Relaxed structures from a DFT study of interstitial H in amorphous InGaZnO4 (cooled at 270 K/ps)

They can include metastable forms and reference structures, such as a clean host or a free molecule. Learned potentials proposed many of the starting structures, and made any amorphous part.

A periodic cell (24 Ga, 1 H, 24 In, 96 O and 24 Zn atoms, charge -1), relaxed in HSE06:
169
Lattice="12.8965 0 0 0 12.8965 0 0 0 12.8965" pbc="T T T"
O 0.579 0.57 0.001
Zn 10.467 7.736 0.017
In 8.634 0.354 0.069
O 12.285 7.11 0.072
In 6.334 8.177 0.073
In 0.013 2.573 0.179
O 0.635 4.664 0.169
In 0.495 8.877 0.164
O 6.231 2.45 0.387
Zn 5.469 4.398 0.439
Ga 3.162 7.402 0.54
In 3.528 11.025 0.482
O 6.859 5.809 0.709
O 10.507 9.548 0.802
Zn 8.617 9.986 0.822
Ga 0.262 11.921 0.822
O 5.271 10.081 0.967
In 11.89 5.385 1.238
O 9.897 6.006 1.159
O 8.948 1.992 1.269
O 4.78 7.493 1.308
O 4.425 0.038 1.507
Zn 3.37 1.928 1.497
O 1.857 11.364 1.527
O 11.558 3.358 1.599
O 8.46 11.753 1.649
O 4.064 3.997 1.67
In 2.121 4.709 1.713
O 1.839 6.794 1.717
O 7.555 8.643 1.656
In 6.285 11.768 1.683
O 1.482 2.624 1.793
In 7.164 2.409 2.231
O 12.007 11.693 2.181
O 0.001 9.089 2.314
Ga 10.255 2.505 2.463
Zn 6.525 5.997 2.58
Ga 11.169 9.959 2.558
Zn 4.785 8.933 2.701
O 6.864 0.519 3.005
Zn 10.029 6.792 3.044
Zn 1.507 10.268 3.018
O 11.954 6.116 3.201
Zn 0.631 7.413 3.171
O 10.506 0.895 3.351
O 6.61 3.96 3.39
O 3.032 9.105 3.437
Zn 7.941 8.486 3.511
O 3.505 2.012 3.563
O 8.18 6.48 3.557
O 10.137 8.668 3.572
O 5.362 11.211 3.604
O 4.973 6.005 3.72
In 8.734 12.412 3.713
O 2.125 4.521 3.833
In 4.776 0.319 3.855
In 1.297 2.358 3.884
O 9.4 3.305 3.879
In 4.472 3.969 3.866
Ga 11.858 12.598 3.915
O 0.765 0.26 4.014
O 10.542 11.185 4.006
O 5.969 8.591 4.383
O 8.013 10.429 4.369
O 12.276 2.966 4.62
Zn 11.715 4.848 4.683
In 8.127 4.796 4.844
O 1.279 10.558 4.916
Ga 6.268 10.355 4.967
O 1.113 7.726 5.1
O 5.536 1.784 5.215
Ga 5.387 6.98 5.205
Ga 2.605 8.995 5.214
O 8.516 0.801 5.412
In 10.318 1.92 5.364
Ga 1.655 12.304 5.412
In 9.765 9.833 5.489
O 3.453 12.765 5.512
O 10.043 5.377 5.647
In 2.269 5.599 5.625
H 12.745 10.38 5.55
O 11.546 0.205 5.782
O 3.646 7.259 5.824
Zn 3.703 2.034 5.965
O 3.903 4.122 5.97
O 6.791 6.151 6.041
O 1.597 2.209 6.052
O 11.978 10.016 6.092
Ga 7.1 1.748 6.156
O 0.194 5.005 6.201
Ga 12.534 8.199 6.179
Ga 12.892 3.131 6.521
O 7.776 3.461 6.508
Ga 10.527 6.957 6.486
O 9.035 8.086 6.509
O 6.134 11.147 6.561
O 3.363 9.765 6.686
Zn 4.242 11.489 6.867
O 11.052 2.961 6.986
O 9.398 11.145 7.049
O 1.22 12.42 7.198
In 11.237 11.947 7.452
Zn 6.691 4.78 7.552
Ga 7.671 7.396 7.609
Zn 3.913 8.121 7.603
Zn 7.623 11.832 7.623
O 6.733 0.919 7.75
O 2.284 5.437 7.729
O 5.903 8.034 7.771
Zn 1.862 1.3 7.933
Ga 3.68 4.182 7.935
In 9.874 4.453 7.943
O 0.354 8.048 7.932
O 3.768 2.189 7.995
In 0.255 5.964 8.137
O 11.057 6.19 8.135
O 8.252 5.721 8.257
O 0.519 2.841 8.439
O 5.164 4.997 8.596
O 4.23 12.441 8.624
Ga 5.215 1.123 8.728
Ga 1.168 11.519 8.814
O 12.371 10.833 8.864
O 10.76 0.398 9.06
O 7.82 8.495 9.231
O 3.854 7.806 9.498
In 12.242 8.881 9.538
O 7.951 11.91 9.534
O 1.201 0.294 9.632
O 10.435 3.382 9.617
Ga 5.894 8.519 9.589
O 2.395 10.407 9.588
In 12.007 1.896 9.804
Ga 1.31 3.817 9.897
O 3.081 4.095 9.862
Ga 3.979 11.253 9.98
Ga 9.29 0.057 10.114
O 0.324 5.307 10.08
O 5.442 10.215 10.229
In 4.465 5.953 10.438
O 5.509 1.686 10.45
Zn 2.503 8.636 10.561
Ga 8.795 8.535 10.714
O 10.566 9.122 10.705
O 0.682 8.186 10.937
Zn 4.134 3.003 11.01
Zn 6.989 11.166 11.022
O 8.54 1.544 11.075
O 0.873 2.512 11.079
O 5.9 7.426 11.111
Ga 9.748 2.997 11.255
Zn 6.905 2.91 11.4
O 5.43 4.38 11.434
In 2.026 0.688 11.454
O 3.58 12.096 11.591
Zn 0.864 6.213 11.696
O 9.831 12.151 11.723
O 11.235 2.131 11.83
O 9.023 7.092 11.817
O 8.494 4.11 11.896
O 2.905 6.345 11.945
O 7.82 9.61 11.926
Zn 10.918 10.643 11.95
O 3.44 1.863 12.402
O 12.789 10.715 12.364
Zn 5.189 0.836 12.46
O 6.698 12.457 12.531
O 2.609 9.077 12.736
Ga 8.501 5.657 12.835

A periodic cell (24 Ga, 24 In, 96 O and 24 Zn atoms), relaxed in r2SCAN:
168
Lattice="12.8965 0 0 0 12.8965 0 0 0 12.8965" pbc="T T T"
Ga 8.538 5.595 -0.001
O 12.236 7.081 0.029
In 8.777 0.272 0.069
O 0.698 0.554 0.082
O 0.606 4.662 0.129
In 6.302 8.141 0.088
In 0.41 8.865 0.102
In 0.026 2.545 0.225
Zn 10.39 7.684 0.15
O 6.243 2.406 0.318
Zn 5.474 4.346 0.399
Ga 3.13 7.395 0.534
In 3.47 11.006 0.488
O 6.85 5.805 0.67
O 10.531 9.524 0.746
Zn 8.652 9.976 0.718
Ga 0.227 11.891 0.809
O 5.245 10.053 0.858
O 8.99 1.936 1.298
In 11.894 5.391 1.27
O 9.869 6.006 1.281
O 4.741 7.467 1.362
Zn 3.38 1.916 1.46
O 4.427 12.883 1.465
O 11.54 3.354 1.593
O 7.517 8.736 1.638
O 1.792 11.275 1.562
In 6.336 11.691 1.619
O 8.547 11.71 1.646
O 4.117 3.965 1.678
In 2.156 4.708 1.672
O 1.494 2.638 1.781
O 1.84 6.786 1.75
In 7.128 2.271 2.154
O 11.951 11.687 2.16
O 12.853 9.066 2.304
Ga 10.288 2.472 2.505
Zn 6.477 5.938 2.531
Ga 11.136 9.939 2.542
Zn 4.819 9.028 2.633
O 6.847 0.409 3.007
Zn 1.383 10.255 3.105
O 12.043 6.086 3.229
Zn 0.618 7.414 3.174
O 6.708 3.881 3.3
Zn 10.075 6.708 3.334
O 3.028 9.202 3.349
O 10.549 0.881 3.42
Zn 7.981 8.489 3.446
O 3.472 1.917 3.483
O 5.322 11.088 3.488
O 8.06 6.482 3.59
O 10.096 8.646 3.57
In 8.764 12.406 3.733
In 4.69 0.196 3.776
O 2.182 4.443 3.806
O 5.053 5.856 3.813
In 1.324 2.31 3.874
In 4.576 3.791 3.876
O 0.774 0.2 4.022
O 9.629 3.375 3.963
Ga 11.878 12.538 3.955
O 10.586 11.143 4.062
O 8.006 10.423 4.332
O 5.948 8.582 4.363
O 12.347 2.951 4.712
In 8.222 4.734 4.737
Zn 11.812 4.851 4.74
Ga 6.26 10.364 4.906
O 0.937 10.534 5.024
O 5.465 1.76 5.089
O 1.152 7.791 5.066
Ga 2.848 8.763 5.071
Ga 5.466 6.962 5.176
O 10.142 5.795 5.302
O 8.519 0.915 5.355
In 10.401 1.92 5.455
In 9.738 9.817 5.508
Ga 1.564 12.259 5.487
O 3.393 12.651 5.463
In 2.391 5.501 5.558
O 3.718 7.225 5.779
O 11.593 0.175 5.864
Ga 7.039 1.802 6.035
Zn 3.703 1.938 5.986
O 3.973 4.043 5.978
O 1.669 2.14 6.051
Ga 0.302 9.12 6.145
O 0.322 5.007 6.244
O 7.56 3.561 6.314
O 6.777 6.439 6.338
O 6.05 11.251 6.44
Ga 0.107 3.122 6.578
O 8.884 8.221 6.622
O 11.52 9.612 6.606
O 3.145 9.728 6.597
Ga 9.863 6.699 6.874
Zn 4.157 11.391 6.85
O 11.124 3.142 7.033
O 9.229 11.27 6.956
O 1.307 12.378 7.305
Ga 7.282 7.877 7.474
In 11.137 11.824 7.473
Zn 7.519 11.955 7.54
Zn 6.932 4.867 7.624
Zn 3.683 8.125 7.632
O 6.73 0.984 7.654
O 2.54 5.587 7.673
O 0.719 8.309 7.812
O 5.626 8.579 7.786
Ga 3.841 4.191 7.916
Zn 1.925 1.259 7.963
O 3.81 2.164 8.008
O 8.796 5.558 7.961
In 0.563 6.229 7.982
O 11.295 6.563 8.098
O 0.585 2.734 8.445
In 10.482 4.507 8.47
O 5.332 5.006 8.618
O 4.248 12.402 8.592
Ga 5.25 1.082 8.704
Ga 1.099 11.484 8.922
O 10.695 0.401 9.026
O 12.303 10.835 8.965
In 12.077 8.748 9.234
O 7.605 8.189 9.284
O 3.753 7.771 9.518
O 7.8 11.953 9.477
O 2.402 10.418 9.617
O 1.077 0.268 9.748
Ga 5.668 8.529 9.689
Ga 1.29 3.81 9.845
O 3.098 4.092 9.804
O 0.363 5.362 9.875
Ga 9.211 0.017 10.049
In 12.151 1.585 9.974
O 10.873 3.356 10.035
Ga 3.98 11.276 10.002
O 5.552 1.629 10.43
O 5.385 10.214 10.388
In 4.394 5.898 10.475
Zn 2.363 8.646 10.541
O 10.443 9.099 10.465
Ga 8.738 8.412 10.674
O 0.528 8.154 10.797
Zn 4.187 2.972 10.928
Zn 7.004 11.142 11.029
O 8.585 1.522 11.074
O 0.885 2.549 11.113
O 5.75 7.394 11.168
Zn 6.975 2.858 11.377
O 5.487 4.335 11.395
In 2.085 0.722 11.496
Ga 9.879 2.837 11.499
Zn 0.774 6.201 11.62
O 9.745 11.985 11.599
O 3.61 12.139 11.607
Zn 10.948 10.541 11.73
O 9.055 7.007 11.816
O 8.606 4.041 11.948
O 7.799 9.526 11.868
O 11.236 1.742 12.041
O 2.837 6.267 11.981
O 12.766 10.733 12.301
Zn 5.219 0.779 12.419
O 3.505 1.913 12.39
O 6.775 12.444 12.528
O 2.539 9.04 12.673
